Relaxed point defects in Ag3Li5Sn4O12 (C2/m)

Each is one defect in a periodic cell, named by the atoms that it adds and removes. Nearby atoms may have rearranged, and its site needn't be the most stable one. Unless it was free, the lattice is the bulk crystal's, which may come from another functional.

Pd in place of one Ag atom (Ag11Li20O48PdSn16, atomic moments summing to 0.9 μB), loosely relaxed in r2SCAN+rVV10:
96
Lattice="5.3643 -9.2502 0.0218 5.3643 9.2502 0.0218 -0.0132 0 11.1736" pbc="T T T"
Ag 5.367 -6.229 0.022
Ag 2.682 -4.624 0.01
Ag 5.363 -3.084 0.024
Ag 2.641 -1.515 0.012
Pd 0.001 0.002 -0.001
Ag 5.365 0.001 0.021
Ag 2.642 1.517 0.012
Ag 5.367 3.087 0.023
Ag 5.366 6.231 0.022
O 5.385 -6.194 2.1
O 7.989 -4.626 2.109
O 5.382 -3.056 2.107
O 2.698 -1.564 2.094
O 8.06 -1.566 2.108
O 5.305 0.001 2.1
O 10.66 0.001 2.1
O 2.699 1.567 2.095
O 8.061 1.569 2.105
O 5.383 3.057 2.105
O 7.988 4.63 2.108
O 5.384 6.197 2.1
Li 4.448 -4.624 3.011
Li 1.759 0.002 2.993
Li 7.128 0.001 3.014
Li 4.447 4.625 3.01
Sn 1.781 -3.076 3.166
Sn 7.149 -3.079 3.186
Sn 4.458 -1.543 3.179
Sn 9.817 -1.547 3.192
Sn 4.459 1.545 3.179
Sn 9.817 1.55 3.191
Sn 1.782 3.079 3.167
Sn 7.149 3.08 3.184
O 6.176 -7.607 4.318
O 3.497 -2.974 4.318
O 8.864 -2.978 4.335
O 6.18 -1.651 4.324
O 6.182 1.652 4.323
O 3.499 2.977 4.318
O 8.865 2.98 4.335
O 6.175 7.608 4.319
O 6.38 -4.626 4.356
O 3.701 0.002 4.352
O 9.064 0.002 4.361
O 6.38 4.627 4.356
Li 5.363 -6.058 5.608
Li 2.677 -4.623 5.598
Li 5.363 -3.191 5.609
Li 2.684 -1.432 5.6
Li 8.033 -1.434 5.612
Li -0.004 0.001 5.582
Li 5.358 0.001 5.606
Li 2.684 1.434 5.6
Li 8.033 1.434 5.612
Li 5.359 3.193 5.607
Li 2.678 4.626 5.597
Li 5.358 6.06 5.607
O 4.54 -7.609 6.893
O 4.342 -4.626 6.859
O 1.856 -2.977 6.882
O 7.221 -2.975 6.898
O 4.536 -1.65 6.887
O 1.652 0 6.851
O 7.016 0.001 6.863
O 4.537 1.651 6.886
O 1.855 2.977 6.881
O 7.223 2.976 6.898
O 4.341 4.627 6.858
O 4.539 7.609 6.892
Sn 3.579 -6.171 8.025
Sn 3.579 -3.08 8.029
Sn 0.892 -1.546 8.021
Sn 6.253 -1.545 8.035
Sn 0.894 1.546 8.022
Sn 6.253 1.547 8.035
Sn 3.578 3.081 8.028
Sn 3.578 6.173 8.024
Li 6.273 -4.624 8.206
Li 3.59 0.001 8.201
Li 8.957 0.002 8.21
Li 6.272 4.626 8.207
O 5.337 -6.195 9.118
O 2.733 -4.626 9.106
O 5.339 -3.057 9.115
O 2.654 -1.569 9.102
O 8.017 -1.567 9.115
O 0.055 0 9.116
O 5.411 0.001 9.114
O 2.657 1.569 9.101
O 8.018 1.567 9.115
O 5.338 3.059 9.114
O 2.732 4.628 9.105
O 5.336 6.195 9.118
Ag 8.075 -1.516 11.198
Ag 8.077 1.517 11.197
Ag 2.669 4.626 11.183

Pd in place of one Ag atom (Ag11Li20O48PdSn16, charge +3), loosely relaxed in r2SCAN+rVV10:
96
Lattice="5.3643 -9.2502 0.0218 5.3643 9.2502 0.0218 -0.0132 0 11.1736" pbc="T T T"
Ag 5.367 -9.225 0.022
Ag 2.754 -4.651 0.025
Ag 5.352 -3.115 0.021
Ag 2.676 -1.554 0.016
Ag 5.359 0.001 0.024
Ag 2.625 1.575 0.011
Ag 5.36 6.161 0.023
O 5.374 -6.216 2.022
O 7.957 -4.631 2.054
O 5.367 -3.055 2.063
O 2.69 -1.57 2.064
O 8.057 -1.579 2.075
O 5.292 0 2.061
O 10.656 0.003 2.08
O 2.687 1.577 2.052
O 8.062 1.571 2.066
O 5.38 3.051 2.066
O 7.988 4.623 2.087
O 5.375 6.19 2.061
Li 4.438 -4.625 3.037
Li 1.757 -0.004 3.02
Li 7.117 -0.008 3.038
Li 4.438 4.621 3.026
Sn 7.132 -6.168 3.174
Sn 7.128 -3.086 3.173
Sn 9.816 -1.555 3.186
Sn 4.442 -1.542 3.168
Sn 4.455 1.545 3.166
Sn 9.807 1.538 3.195
Sn 7.138 3.073 3.18
Sn 7.133 6.177 3.179
O 6.168 -7.597 4.292
O 6.35 -4.632 4.318
O 3.49 -2.98 4.298
O 8.851 -2.996 4.301
O 6.169 -1.649 4.294
O 3.68 0.005 4.32
O 9.047 -0.01 4.338
O 6.178 1.638 4.298
O 3.49 2.983 4.281
O 8.862 2.979 4.309
O 6.371 4.623 4.328
O 6.167 7.603 4.301
Li 5.353 -6.06 5.613
Li 2.675 -4.615 5.596
Li 8.033 -4.618 5.615
Li 5.345 -3.183 5.607
Li 2.671 -1.442 5.603
Li 8.026 -1.445 5.614
Li 5.345 -0.002 5.611
Li 2.669 1.43 5.594
Li 8.017 1.432 5.615
Li 5.358 3.19 5.61
Li 5.357 6.053 5.607
Li 5.345 9.222 5.614
O 4.532 -7.603 6.926
O 4.348 -4.632 6.901
O 1.849 -2.996 6.91
O 7.214 -2.978 6.922
O 4.531 -1.648 6.918
O 1.65 -0.005 6.878
O 7.02 0.002 6.899
O 4.525 1.639 6.919
O 1.835 2.981 6.911
O 7.21 2.98 6.936
O 4.334 4.62 6.883
O 4.535 7.605 6.92
Sn 3.57 -3.077 8.043
Sn 6.25 -1.544 8.047
Sn 0.886 1.54 8.029
Sn 3.565 3.079 8.035
Sn 3.575 6.165 8.034
Sn 6.25 1.541 8.054
Sn 8.934 3.072 8.065
Sn 6.258 7.691 8.055
Li 6.263 -4.628 8.179
Li 3.582 -0.009 8.182
Li 8.944 -0.007 8.196
Li 6.267 4.618 8.193
O 2.647 -1.576 9.141
O 0.049 -0.004 9.139
O 2.638 1.575 9.145
O 5.322 3.047 9.15
O 2.712 4.622 9.134
O 5.323 -6.215 9.2
O 2.746 -4.633 9.155
O 5.333 -3.059 9.153
O 8.01 -1.581 9.154
O 5.411 -0.003 9.16
O 8.015 1.569 9.166
O 5.327 6.185 9.157
Pd 5.338 -6.253 11.194
Ag 7.946 -4.653 11.19
Ag 8.027 -1.557 11.201
Ag 8.076 1.578 11.202
Ag 5.342 3.072 11.194

Pd in place of one Ag atom (Ag23Li40O96PdSn32, charge +1), relaxed in r2SCAN+rVV10:
192
Lattice="10.7286 -9.2502 0.0436 -10.7286 -9.2502 -0.0436 0.0132 -9.2502 -11.1736" pbc="T T T"
Ag -8.082 -20.011 -11.202
Ag -8.082 -16.989 -11.203
Ag 5.377 -18.501 -11.148
O -0.057 -9.25 -9.165
O 0.03 -24.701 -9.109
O -2.728 -23.127 -9.109
O 2.631 -23.129 -9.089
O 0.029 -21.559 -9.093
O -2.651 -20.072 -9.105
O 2.711 -20.072 -9.082
O -5.416 -18.501 -9.126
O -0.047 -18.5 -9.092
O 5.315 -18.501 -9.073
O -8.022 -16.938 -9.134
O -2.651 -16.929 -9.106
O 2.711 -16.929 -9.082
O 8.079 -16.935 -9.074
O -5.336 -15.446 -9.118
O 0.029 -15.441 -9.093
O 5.395 -15.448 -9.075
O -2.728 -13.874 -9.108
O 2.631 -13.872 -9.089
O -5.334 -12.303 -9.119
O 0.03 -12.3 -9.109
O 5.393 -12.305 -9.074
O -2.649 -10.816 -9.117
O 2.707 -10.813 -9.089
Li -0.908 -23.121 -8.183
Li -3.587 -18.501 -8.198
Li 1.775 -18.501 -8.172
Li 7.133 -18.5 -8.153
Li -6.271 -13.876 -8.209
Li -0.907 -13.88 -8.183
Li 4.458 -13.876 -8.165
Li 1.782 -9.25 -8.173
Sn -3.574 -21.578 -8.024
Sn 1.788 -21.58 -8.002
Sn -0.892 -20.047 -8.013
Sn 4.469 -20.048 -7.99
Sn -6.255 -16.956 -8.038
Sn -0.892 -16.953 -8.013
Sn 4.469 -16.954 -7.99
Sn -8.937 -15.423 -8.048
Sn -3.574 -15.423 -8.025
Sn 1.788 -15.421 -8.002
Sn 7.151 -15.419 -7.983
Sn -3.578 -12.331 -8.027
Sn 1.791 -12.328 -8.005
Sn -0.895 -10.801 -8.023
Sn 4.474 -10.795 -7.994
Sn -0.895 -7.7 -8.023
O -1.854 -21.477 -6.877
O 0.826 -20.151 -6.862
O -4.538 -20.146 -6.893
O -4.538 -16.856 -6.894
O 6.196 -16.855 -6.853
O 0.826 -16.85 -6.862
O -7.223 -15.53 -6.908
O -1.855 -15.524 -6.877
O 3.51 -15.517 -6.86
O -4.339 -13.877 -6.862
O -7.219 -12.234 -6.903
O -1.853 -12.226 -6.891
O 3.506 -12.221 -6.864
O -4.532 -10.895 -6.896
O 0.827 -10.879 -6.896
O -1.644 -9.25 -6.874
O 0.827 -7.622 -6.897
O 1.022 -23.133 -6.842
O -1.657 -18.5 -6.844
O 3.707 -18.501 -6.822
O 8.876 -15.524 -6.848
O 1.022 -13.868 -6.842
O 6.39 -13.874 -6.818
O 3.703 -9.25 -6.834
Li 0.004 -21.693 -5.586
Li -2.681 -19.927 -5.602
Li 2.689 -19.936 -5.577
Li 0.006 -18.5 -5.587
Li -2.681 -17.074 -5.602
Li 2.689 -17.065 -5.578
Li -5.358 -15.308 -5.609
Li 0.004 -15.308 -5.586
Li 5.371 -15.303 -5.565
Li -8.04 -13.879 -5.621
Li -2.676 -13.88 -5.598
Li 2.689 -13.871 -5.577
Li 8.053 -13.871 -5.554
Li -5.358 -12.447 -5.61
Li 0.009 -12.443 -5.589
Li 5.371 -12.442 -5.566
Li -2.676 -10.685 -5.597
Li 2.693 -10.677 -5.573
Li -5.358 -9.25 -5.609
Li 0.008 -9.25 -5.589
Li 5.371 -9.25 -5.566
Li -2.676 -7.814 -5.598
Li 2.693 -7.824 -5.574
Li 0.009 -6.057 -5.588
O -6.377 -13.876 -4.357
O -3.694 -9.25 -4.353
O -0.814 -20.128 -4.278
O -3.689 -18.5 -4.341
O 1.657 -18.501 -4.301
O -0.815 -16.873 -4.278
O 4.545 -16.855 -4.279
O -3.493 -15.53 -4.311
O 1.866 -15.524 -4.284
O 7.232 -15.517 -4.272
O -1.008 -13.883 -4.334
O 4.352 -13.874 -4.313
O -8.863 -12.226 -4.327
O -3.497 -12.234 -4.315
O 1.868 -12.227 -4.298
O 7.236 -12.221 -4.267
O -6.183 -10.895 -4.322
O -0.814 -10.901 -4.313
O 4.551 -10.895 -4.281
O 1.67 -9.25 -4.331
O -0.813 -7.599 -4.313
O 4.551 -7.605 -4.282
O 1.868 -6.273 -4.298
O -1.008 -4.617 -4.333
Sn 0.908 -20.051 -3.152
Sn -4.461 -16.955 -3.181
Sn 0.908 -16.95 -3.152
Sn -1.778 -15.423 -3.17
Sn -7.138 -12.331 -3.192
Sn -1.775 -12.33 -3.173
Sn 3.587 -12.327 -3.151
Sn -4.456 -10.797 -3.185
Sn 0.905 -10.797 -3.162
Sn -4.456 -7.703 -3.185
Sn 0.905 -7.703 -3.163
Sn -1.775 -6.171 -3.173
Sn 3.587 -6.173 -3.151
Sn 3.591 -15.419 -3.148
Sn 8.95 -12.327 -3.126
Sn 6.268 -10.795 -3.137
Li -1.77 -18.499 -3.01
Li -4.445 -13.875 -3.01
Li 0.921 -13.87 -2.992
Li 6.284 -13.875 -2.966
Li -7.12 -9.25 -3.022
Li -1.762 -9.25 -3.003
Li 3.6 -9.25 -2.977
Li 0.921 -4.63 -2.992
O -2.693 -16.938 -2.085
O 2.663 -16.935 -2.058
O -0.017 -15.451 -2.066
O -5.379 -15.445 -2.101
O 5.347 -15.447 -2.056
O -2.617 -13.879 -2.086
O 2.741 -13.877 -2.067
O -5.382 -12.303 -2.099
O -0.016 -12.309 -2.082
O 5.349 -12.305 -2.057
O -8.066 -10.816 -2.101
O -2.698 -10.822 -2.093
O 2.664 -10.821 -2.07
O -5.301 -9.25 -2.102
O 0.06 -9.25 -2.084
O -2.698 -7.679 -2.094
O 2.664 -7.679 -2.07
O -0.016 -6.191 -2.082
O -2.617 -4.621 -2.086
O 2.742 -4.623 -2.066
O -0.017 -3.05 -2.066
O 0.07 -18.5 -2.011
O 8.035 -10.813 -2.041
O 5.429 -9.25 -2.049
Ag 0 -15.485 -0.001
Ag -2.679 -13.877 -0.01
Ag 2.68 -13.877 0.009
Ag -5.372 -12.325 -0.021
Ag 0 -12.339 -0.001
Ag 5.372 -12.325 0.021
Ag -2.681 -10.797 -0.012
Ag 2.681 -10.796 0.011
Ag 8.096 -10.761 0.029
Ag -5.364 -9.25 -0.027
Ag 0 -9.25 -0.001
Pd 10.728 -9.249 0.043
Ag -2.681 -7.704 -0.013
Ag 2.681 -7.704 0.011
Ag 8.095 -7.74 0.028
Ag -5.372 -6.175 -0.022
Ag 0 -6.161 -0.001
Ag 5.372 -6.175 0.02
Ag -2.68 -4.623 -0.01
Ag 2.68 -4.623 0.009
Ag 0 -3.014 -0.001

Pd in place of one Ag atom (Ag23Li40O96PdSn32, charge -1), relaxed in r2SCAN+rVV10:
192
Lattice="10.7286 -9.2502 0.0436 -10.7286 -9.2502 -0.0436 0.0132 -9.2502 -11.1736" pbc="T T T"
Ag 2.688 -23.151 -11.16
Ag -8.129 -19.986 -11.201
Ag -8.129 -17.016 -11.201
Ag 2.7 -16.95 -11.161
Ag 2.687 -13.85 -11.16
O 0.03 -24.68 -9.069
O -2.732 -23.127 -9.103
O 2.635 -23.127 -9.075
O 0.029 -21.557 -9.089
O -2.653 -20.069 -9.103
O 2.712 -20.069 -9.079
O -5.414 -18.501 -9.108
O -0.048 -18.5 -9.093
O 5.316 -18.501 -9.068
O -8.013 -16.926 -9.101
O -2.653 -16.932 -9.103
O 2.712 -16.931 -9.078
O -5.336 -15.445 -9.111
O 0.029 -15.444 -9.088
O 5.394 -15.444 -9.066
O -2.732 -13.874 -9.102
O 2.635 -13.875 -9.074
O -5.334 -12.307 -9.11
O 0.03 -12.322 -9.068
O 5.392 -12.306 -9.068
O -2.659 -10.819 -9.086
O 2.715 -10.824 -9.057
O -0.047 -9.25 -9.098
O 8.07 -16.932 -9.043
Li -0.908 -23.129 -8.178
Li -3.592 -18.501 -8.194
Li 1.775 -18.501 -8.17
Li -6.271 -13.876 -8.203
Li -0.908 -13.872 -8.178
Li 4.457 -13.875 -8.159
Li 1.765 -9.251 -8.218
Li 7.144 -18.501 -8.146
Sn -3.576 -21.581 -8.025
Sn 1.79 -21.581 -7.999
Sn -0.893 -20.047 -8.012
Sn 4.473 -20.048 -7.988
Sn -6.26 -16.952 -8.027
Sn -0.893 -16.954 -8.012
Sn 4.473 -16.953 -7.988
Sn -8.94 -15.424 -8.033
Sn -3.576 -15.42 -8.025
Sn 1.79 -15.421 -7.999
Sn 7.158 -15.428 -7.976
Sn -3.571 -12.323 -8.02
Sn 1.788 -12.327 -7.989
Sn -0.889 -10.793 -8.023
Sn 4.468 -10.799 -7.983
Sn -0.889 -7.707 -8.023
O -1.855 -21.479 -6.881
O -4.535 -20.15 -6.889
O 0.828 -20.145 -6.871
O -4.535 -16.851 -6.889
O 0.828 -16.857 -6.871
O -7.214 -15.514 -6.888
O -1.856 -15.522 -6.88
O 3.509 -15.525 -6.854
O -4.341 -13.873 -6.857
O -7.219 -12.226 -6.898
O -1.854 -12.227 -6.871
O -4.542 -10.897 -6.881
O 0.824 -10.9 -6.852
O 0.824 -7.601 -6.852
O 1.029 -23.12 -6.824
O -1.66 -18.501 -6.849
O 3.703 -18.501 -6.825
O 6.187 -16.854 -6.838
O 8.875 -15.524 -6.828
O 1.029 -13.881 -6.824
O 6.388 -13.878 -6.814
O 3.514 -12.237 -6.844
O -1.653 -9.25 -6.839
O 3.719 -9.25 -6.808
Li 0.014 -21.693 -5.583
Li -2.672 -19.93 -5.595
Li 2.682 -19.929 -5.571
Li 0.001 -18.501 -5.578
Li -2.672 -17.071 -5.595
Li 2.682 -17.073 -5.571
Li -5.358 -15.303 -5.609
Li 0.014 -15.308 -5.583
Li 5.371 -15.308 -5.565
Li -8.039 -13.871 -5.616
Li -2.676 -13.871 -5.601
Li 2.689 -13.88 -5.572
Li 8.053 -13.88 -5.558
Li -5.358 -12.443 -5.609
Li -0.001 -12.443 -5.591
Li 5.371 -12.448 -5.565
Li -2.669 -10.678 -5.602
Li 2.685 -10.679 -5.579
Li -5.358 -9.25 -5.609
Li 0.012 -9.25 -5.596
Li 5.371 -9.25 -5.565
Li -2.669 -7.822 -5.602
Li 2.685 -7.821 -5.579
Li -0.001 -6.057 -5.59
O -3.706 -18.5 -4.366
O -6.375 -13.873 -4.36
O -1.016 -13.87 -4.35
O -0.811 -20.15 -4.322
O 1.666 -18.501 -4.334
O -0.811 -16.851 -4.322
O 4.555 -16.854 -4.292
O -3.501 -15.514 -4.33
O 1.867 -15.524 -4.302
O 7.232 -15.525 -4.276
O 4.354 -13.878 -4.317
O -8.862 -12.227 -4.346
O -3.496 -12.226 -4.32
O 1.869 -12.229 -4.293
O 7.227 -12.237 -4.286
O -6.174 -10.897 -4.336
O -0.815 -10.894 -4.302
O 4.548 -10.9 -4.285
O -3.69 -9.25 -4.349
O 1.673 -9.25 -4.324
O -0.815 -7.606 -4.302
O 4.548 -7.601 -4.285
O 1.869 -6.271 -4.293
O -1.016 -4.63 -4.349
Sn 0.902 -20.043 -3.151
Sn -4.455 -16.952 -3.19
Sn 0.902 -16.958 -3.151
Sn -1.775 -15.423 -3.184
Sn 3.584 -15.428 -3.154
Sn -7.145 -12.323 -3.197
Sn -1.777 -12.33 -3.175
Sn -4.46 -10.797 -3.185
Sn 0.906 -10.797 -3.162
Sn -4.46 -7.703 -3.186
Sn 0.906 -7.703 -3.162
Sn -1.777 -6.17 -3.174
Sn 3.589 -12.331 -3.149
Sn 8.953 -12.327 -3.14
Sn 6.273 -10.798 -3.147
Sn 3.589 -6.169 -3.148
Li -1.751 -18.5 -2.955
Li -4.444 -13.875 -3.015
Li 0.921 -13.879 -2.996
Li 6.284 -13.875 -2.971
Li -7.131 -9.25 -3.027
Li -1.762 -9.25 -3.004
Li 3.605 -9.25 -2.98
Li 0.921 -4.621 -2.995
O 0.06 -18.5 -2.076
O -2.702 -16.926 -2.116
O 2.672 -16.932 -2.087
O -5.379 -15.445 -2.106
O -0.016 -15.429 -2.105
O 5.348 -15.443 -2.064
O -2.622 -13.876 -2.099
O 2.745 -13.876 -2.072
O -5.381 -12.307 -2.108
O -0.016 -12.307 -2.085
O 5.349 -12.306 -2.063
O -8.056 -10.819 -2.13
O -2.699 -10.819 -2.095
O 2.666 -10.819 -2.071
O 8.026 -10.824 -2.072
O -5.303 -9.25 -2.105
O 0.061 -9.25 -2.081
O 5.427 -9.25 -2.065
O -2.699 -7.681 -2.095
O 2.666 -7.681 -2.071
O -0.016 -6.194 -2.085
O -2.622 -4.624 -2.099
O 2.745 -4.624 -2.071
O -0.017 -3.071 -2.105
Ag 0 -15.505 0
Ag -2.674 -13.901 -0.014
Ag 0 -12.362 -0.001
Ag -5.387 -12.32 -0.022
Ag 5.387 -12.32 0.022
Ag -2.687 -10.801 -0.012
Ag 2.687 -10.801 0.012
Ag 8.142 -10.735 0.028
Ag -5.398 -9.25 -0.021
Ag 0 -9.25 0
Ag 5.397 -9.25 0.021
Ag 8.142 -7.764 0.028
Ag -2.687 -7.699 -0.012
Ag -5.387 -6.181 -0.022
Ag 5.386 -6.181 0.022
Ag 0 -6.138 0.001
Ag -2.674 -4.6 -0.013
Ag 0 -2.995 0.001
Pd 0 0 0
